Relaxed structures from a DFT study of the reaction SiH3CH3(g) → SiH3* + CH3* (dissociative adsorption; the two halves go to the two atoms of one dimer) at whichever two nearby dimer atoms give the lowest path (bare Si and bare Si) on clean Si(001)-2×1

They can include metastable forms and reference structures, such as a clean host or a free molecule. Learned potentials proposed many of the starting structures, and made any amorphous part.

A slab (CH38Si113), relaxed in r2SCAN+rVV10 with the first 64 atoms held:
152
Lattice="15.3748 0 0 0 15.3748 0 0 0 27.5" pbc="T T F"
H 1.922 0.789 6
H 5.766 0.789 6
H 9.609 0.789 6
H 13.453 0.789 6
H 1.922 3.055 6
H 5.766 3.055 6
H 9.609 3.055 6
H 13.453 3.055 6
H 1.922 4.633 6
H 5.766 4.633 6
H 9.609 4.633 6
H 13.453 4.633 6
H 1.922 6.899 6
H 5.766 6.899 6
H 9.609 6.899 6
H 13.453 6.899 6
H 1.922 8.476 6
H 5.766 8.476 6
H 9.609 8.476 6
H 13.453 8.476 6
H 1.922 10.742 6
H 5.766 10.742 6
H 9.609 10.742 6
H 13.453 10.742 6
H 1.922 12.32 6
H 5.766 12.32 6
H 9.609 12.32 6
H 13.453 12.32 6
H 1.922 14.586 6
H 5.766 14.586 6
H 9.609 14.586 6
H 13.453 14.586 6
Si 1.922 1.922 6.968
Si 5.766 1.922 6.968
Si 9.609 1.922 6.968
Si 13.453 1.922 6.968
Si 1.922 5.766 6.968
Si 5.766 5.766 6.968
Si 9.609 5.766 6.968
Si 13.453 5.766 6.968
Si 1.922 9.609 6.968
Si 5.766 9.609 6.968
Si 9.609 9.609 6.968
Si 13.453 9.609 6.968
Si 1.922 13.453 6.968
Si 5.766 13.453 6.968
Si 9.609 13.453 6.968
Si 13.453 13.453 6.968
Si 0 1.922 8.327
Si 3.844 1.922 8.327
Si 7.687 1.922 8.327
Si 11.531 1.922 8.327
Si 0 5.766 8.327
Si 3.844 5.766 8.327
Si 7.687 5.766 8.327
Si 11.531 5.766 8.327
Si 0 9.609 8.327
Si 3.844 9.609 8.327
Si 7.687 9.609 8.327
Si 11.531 9.609 8.327
Si 0 13.453 8.327
Si 3.844 13.453 8.327
Si 7.687 13.453 8.327
Si 11.531 13.453 8.327
Si 3.862 0 9.688
Si 7.624 0 9.683
Si 11.545 0 9.686
Si 15.311 0 9.682
Si 3.905 3.842 9.68
Si 7.673 3.842 9.687
Si 11.589 3.844 9.686
Si 15.355 3.844 9.686
Si 3.859 7.687 9.684
Si 7.628 7.687 9.677
Si 11.557 7.687 9.679
Si 15.311 7.687 9.681
Si 3.905 11.533 9.68
Si 7.673 11.532 9.687
Si 11.589 11.531 9.687
Si 15.355 11.531 9.686
Si 1.89 0 10.941
Si 9.577 0 10.943
Si 1.952 3.844 10.939
Si 1.89 7.687 10.941
Si 9.587 7.687 10.924
Si 1.952 11.531 10.939
Si 9.636 3.847 10.955
Si 9.636 11.528 10.955
Si 5.74 0 11.147
Si 13.424 0 11.141
Si 5.792 3.836 11.135
Si 13.478 3.847 11.144
Si 5.741 7.687 11.133
Si 13.43 7.687 11.143
Si 5.792 11.539 11.135
Si 13.478 11.527 11.144
Si 1.923 1.923 12.267
Si 9.612 1.919 12.276
Si 1.922 5.764 12.267
Si 9.645 5.779 12.256
Si 1.922 9.61 12.267
Si 9.645 9.596 12.256
Si 1.923 13.452 12.267
Si 9.612 13.456 12.277
Si 13.455 1.921 12.549
Si 5.754 5.761 12.533
Si 5.753 9.613 12.534
Si 13.455 13.453 12.548
Si 5.77 1.921 12.558
Si 13.443 5.766 12.555
Si 13.443 9.609 12.555
Si 5.77 13.453 12.558
Si 7.798 5.807 13.747
Si 7.798 9.566 13.748
Si 0.108 1.815 13.802
Si 7.799 1.804 13.818
Si 3.737 2.03 13.804
Si 11.432 2.022 13.809
Si 3.737 5.656 13.803
Si 11.407 5.73 13.799
Si 0.103 5.871 13.798
Si 0.103 9.503 13.798
Si 11.407 9.645 13.799
Si 3.736 9.72 13.803
Si 3.738 13.347 13.805
Si 11.432 13.353 13.809
Si 0.107 13.558 13.802
Si 7.798 13.57 13.818
Si 2.847 0.001 14.535
Si 0.991 3.845 14.536
Si 8.722 3.816 14.537
Si 2.859 7.688 14.537
Si 0.991 11.528 14.537
Si 8.722 11.557 14.536
Si 10.546 0 14.555
Si 8.472 7.687 15.006
Si 10.886 7.687 15.021
Si 10.934 3.867 15.22
Si 10.933 11.508 15.22
Si 0.624 -0.001 15.261
Si 8.318 0 15.281
Si 3.216 3.844 15.265
Si 0.633 7.686 15.253
Si 3.217 11.533 15.266
C 11.553 7.688 16.782
H 12.646 7.691 16.765
H 5.971 7.686 16.925
Si 7.448 7.68 17.106
H 11.223 6.799 17.322
H 11.218 8.575 17.323
H 7.833 6.463 17.865
H 7.841 8.886 17.88

A slab (CH38Si113), relaxed in r2SCAN+rVV10 with the first 64 atoms held:
152
Lattice="15.3748 0 0 0 15.3748 0 0 0 27.5" pbc="T T F"
H 1.922 0.789 6
H 5.766 0.789 6
H 9.609 0.789 6
H 13.453 0.789 6
H 1.922 3.055 6
H 5.766 3.055 6
H 9.609 3.055 6
H 13.453 3.055 6
H 1.922 4.633 6
H 5.766 4.633 6
H 9.609 4.633 6
H 13.453 4.633 6
H 1.922 6.899 6
H 5.766 6.899 6
H 9.609 6.899 6
H 13.453 6.899 6
H 1.922 8.476 6
H 5.766 8.476 6
H 9.609 8.476 6
H 13.453 8.476 6
H 1.922 10.742 6
H 5.766 10.742 6
H 9.609 10.742 6
H 13.453 10.742 6
H 1.922 12.32 6
H 5.766 12.32 6
H 9.609 12.32 6
H 13.453 12.32 6
H 1.922 14.586 6
H 5.766 14.586 6
H 9.609 14.586 6
H 13.453 14.586 6
Si 1.922 1.922 6.968
Si 5.766 1.922 6.968
Si 9.609 1.922 6.968
Si 13.453 1.922 6.968
Si 1.922 5.766 6.968
Si 5.766 5.766 6.968
Si 9.609 5.766 6.968
Si 13.453 5.766 6.968
Si 1.922 9.609 6.968
Si 5.766 9.609 6.968
Si 9.609 9.609 6.968
Si 13.453 9.609 6.968
Si 1.922 13.453 6.968
Si 5.766 13.453 6.968
Si 9.609 13.453 6.968
Si 13.453 13.453 6.968
Si 0 1.922 8.327
Si 3.844 1.922 8.327
Si 7.687 1.922 8.327
Si 11.531 1.922 8.327
Si 0 5.766 8.327
Si 3.844 5.766 8.327
Si 7.687 5.766 8.327
Si 11.531 5.766 8.327
Si 0 9.609 8.327
Si 3.844 9.609 8.327
Si 7.687 9.609 8.327
Si 11.531 9.609 8.327
Si 0 13.453 8.327
Si 3.844 13.453 8.327
Si 7.687 13.453 8.327
Si 11.531 13.453 8.327
Si 3.862 0 9.688
Si 7.623 0 9.683
Si 11.545 0 9.685
Si 15.311 0 9.681
Si 3.906 3.842 9.68
Si 7.673 3.842 9.687
Si 11.587 3.845 9.688
Si 15.355 3.844 9.685
Si 3.86 7.687 9.685
Si 7.629 7.687 9.678
Si 11.558 7.687 9.678
Si 15.312 7.687 9.681
Si 3.905 11.533 9.68
Si 7.671 11.533 9.685
Si 11.587 11.53 9.687
Si 15.355 11.531 9.685
Si 1.89 0 10.94
Si 9.576 0 10.943
Si 1.952 3.843 10.938
Si 1.891 7.687 10.941
Si 9.589 7.687 10.924
Si 1.951 11.531 10.939
Si 9.634 3.849 10.957
Si 9.631 11.528 10.955
Si 5.74 0 11.147
Si 13.425 0 11.139
Si 5.792 3.835 11.136
Si 13.478 3.848 11.143
Si 5.743 7.687 11.135
Si 13.431 7.687 11.143
Si 5.791 11.54 11.136
Si 13.478 11.527 11.143
Si 1.923 1.922 12.265
Si 9.611 1.918 12.277
Si 1.924 5.764 12.267
Si 9.645 5.781 12.261
Si 1.922 9.61 12.268
Si 9.64 9.596 12.255
Si 1.923 13.452 12.266
Si 9.61 13.456 12.278
Si 13.456 1.922 12.545
Si 5.761 5.759 12.534
Si 5.759 9.615 12.534
Si 13.456 13.452 12.545
Si 5.771 1.92 12.56
Si 13.447 5.766 12.554
Si 13.446 9.608 12.554
Si 5.771 13.454 12.56
Si 0.107 1.814 13.8
Si 7.8 1.801 13.822
Si 3.736 2.027 13.805
Si 11.434 2.021 13.804
Si 3.741 5.653 13.8
Si 11.414 5.722 13.798
Si 7.802 5.812 13.758
Si 0.105 5.87 13.799
Si 0.103 9.502 13.801
Si 7.801 9.561 13.756
Si 3.74 9.723 13.8
Si 11.408 9.655 13.789
Si 3.736 13.349 13.805
Si 11.434 13.352 13.805
Si 0.106 13.557 13.8
Si 7.799 13.571 13.823
Si 2.84 0.001 14.537
Si 0.991 3.843 14.537
Si 8.727 3.814 14.53
Si 2.862 7.688 14.526
Si 0.99 11.528 14.537
Si 8.725 11.558 14.531
Si 10.554 0 14.551
Si 8.465 7.686 15.041
Si 10.87 7.691 14.988
Si 10.937 3.863 15.22
Si 10.937 11.508 15.219
Si 0.616 -0.001 15.261
Si 8.329 -0.001 15.284
Si 3.216 3.843 15.264
Si 0.643 7.685 15.251
Si 3.216 11.533 15.264
H 6.658 7.677 16.754
C 7.749 7.687 16.783
Si 11.666 7.759 17.189
H 13.122 8.057 17.186
H 8.088 6.807 17.333
H 8.072 8.578 17.325
H 11.437 6.455 17.864
H 10.956 8.819 17.95

A slab (CH38Si113), relaxed in r2SCAN+rVV10 with the first 64 atoms held:
152
Lattice="15.3748 0 0 0 15.3748 0 0 0 27.5" pbc="T T F"
H 1.922 0.789 6
H 5.766 0.789 6
H 9.609 0.789 6
H 13.453 0.789 6
H 1.922 3.055 6
H 5.766 3.055 6
H 9.609 3.055 6
H 13.453 3.055 6
H 1.922 4.633 6
H 5.766 4.633 6
H 9.609 4.633 6
H 13.453 4.633 6
H 1.922 6.899 6
H 5.766 6.899 6
H 9.609 6.899 6
H 13.453 6.899 6
H 1.922 8.476 6
H 5.766 8.476 6
H 9.609 8.476 6
H 13.453 8.476 6
H 1.922 10.742 6
H 5.766 10.742 6
H 9.609 10.742 6
H 13.453 10.742 6
H 1.922 12.32 6
H 5.766 12.32 6
H 9.609 12.32 6
H 13.453 12.32 6
H 1.922 14.586 6
H 5.766 14.586 6
H 9.609 14.586 6
H 13.453 14.586 6
Si 1.922 1.922 6.968
Si 5.766 1.922 6.968
Si 9.609 1.922 6.968
Si 13.453 1.922 6.968
Si 1.922 5.766 6.968
Si 5.766 5.766 6.968
Si 9.609 5.766 6.968
Si 13.453 5.766 6.968
Si 1.922 9.609 6.968
Si 5.766 9.609 6.968
Si 9.609 9.609 6.968
Si 13.453 9.609 6.968
Si 1.922 13.453 6.968
Si 5.766 13.453 6.968
Si 9.609 13.453 6.968
Si 13.453 13.453 6.968
Si 0 1.922 8.327
Si 3.844 1.922 8.327
Si 7.687 1.922 8.327
Si 11.531 1.922 8.327
Si 0 5.766 8.327
Si 3.844 5.766 8.327
Si 7.687 5.766 8.327
Si 11.531 5.766 8.327
Si 0 9.609 8.327
Si 3.844 9.609 8.327
Si 7.687 9.609 8.327
Si 11.531 9.609 8.327
Si 0 13.453 8.327
Si 3.844 13.453 8.327
Si 7.687 13.453 8.327
Si 11.531 13.453 8.327
Si 3.862 0 9.688
Si 7.624 0 9.684
Si 11.545 0 9.685
Si 15.311 0 9.681
Si 3.905 3.842 9.68
Si 7.673 3.842 9.687
Si 11.589 3.844 9.686
Si 15.355 3.844 9.685
Si 3.859 7.687 9.685
Si 7.627 7.687 9.677
Si 11.557 7.687 9.679
Si 15.311 7.687 9.681
Si 3.905 11.533 9.68
Si 7.673 11.532 9.687
Si 11.589 11.53 9.686
Si 15.355 11.531 9.686
Si 1.89 0 10.94
Si 9.577 0 10.944
Si 1.952 3.844 10.939
Si 1.89 7.687 10.941
Si 9.587 7.687 10.924
Si 1.952 11.531 10.939
Si 9.636 3.847 10.954
Si 9.636 11.528 10.954
Si 5.74 0 11.148
Si 13.424 0 11.14
Si 5.792 3.835 11.137
Si 13.478 3.848 11.143
Si 5.741 7.687 11.134
Si 13.43 7.687 11.143
Si 5.791 11.54 11.137
Si 13.478 11.527 11.143
Si 1.923 1.923 12.266
Si 9.612 1.919 12.276
Si 1.921 5.765 12.267
Si 9.645 5.779 12.256
Si 1.922 9.61 12.267
Si 9.644 9.596 12.255
Si 1.923 13.452 12.267
Si 9.612 13.456 12.277
Si 13.455 1.922 12.546
Si 5.754 5.761 12.534
Si 5.753 9.614 12.534
Si 13.455 13.452 12.546
Si 5.771 1.92 12.561
Si 13.442 5.766 12.554
Si 13.442 9.609 12.554
Si 5.77 13.454 12.56
Si 7.799 5.807 13.748
Si 7.798 9.566 13.748
Si 0.106 1.815 13.8
Si 7.801 1.803 13.82
Si 3.735 2.029 13.806
Si 11.434 2.024 13.807
Si 3.736 5.656 13.804
Si 11.408 5.73 13.799
Si 0.101 5.872 13.797
Si 0.102 9.502 13.798
Si 11.407 9.645 13.798
Si 3.736 9.72 13.804
Si 3.736 13.348 13.806
Si 11.434 13.351 13.807
Si 0.106 13.557 13.8
Si 7.8 13.571 13.821
Si 2.841 0.001 14.536
Si 0.989 3.845 14.536
Si 8.724 3.816 14.538
Si 2.857 7.688 14.538
Si 0.989 11.528 14.536
Si 8.722 11.557 14.537
Si 10.555 0 14.551
Si 8.473 7.687 15.006
Si 10.887 7.688 15.021
Si 10.936 3.867 15.221
Si 10.935 11.507 15.22
Si 0.617 -0.001 15.26
Si 8.33 -0.001 15.283
Si 3.213 3.844 15.265
Si 0.631 7.687 15.254
Si 3.214 11.533 15.265
C 11.553 7.688 16.782
H 12.646 7.688 16.766
H 5.977 7.657 16.933
Si 7.455 7.686 17.108
H 11.22 6.8 17.322
H 11.22 8.576 17.321
H 7.87 6.489 17.885
H 7.824 8.912 17.862
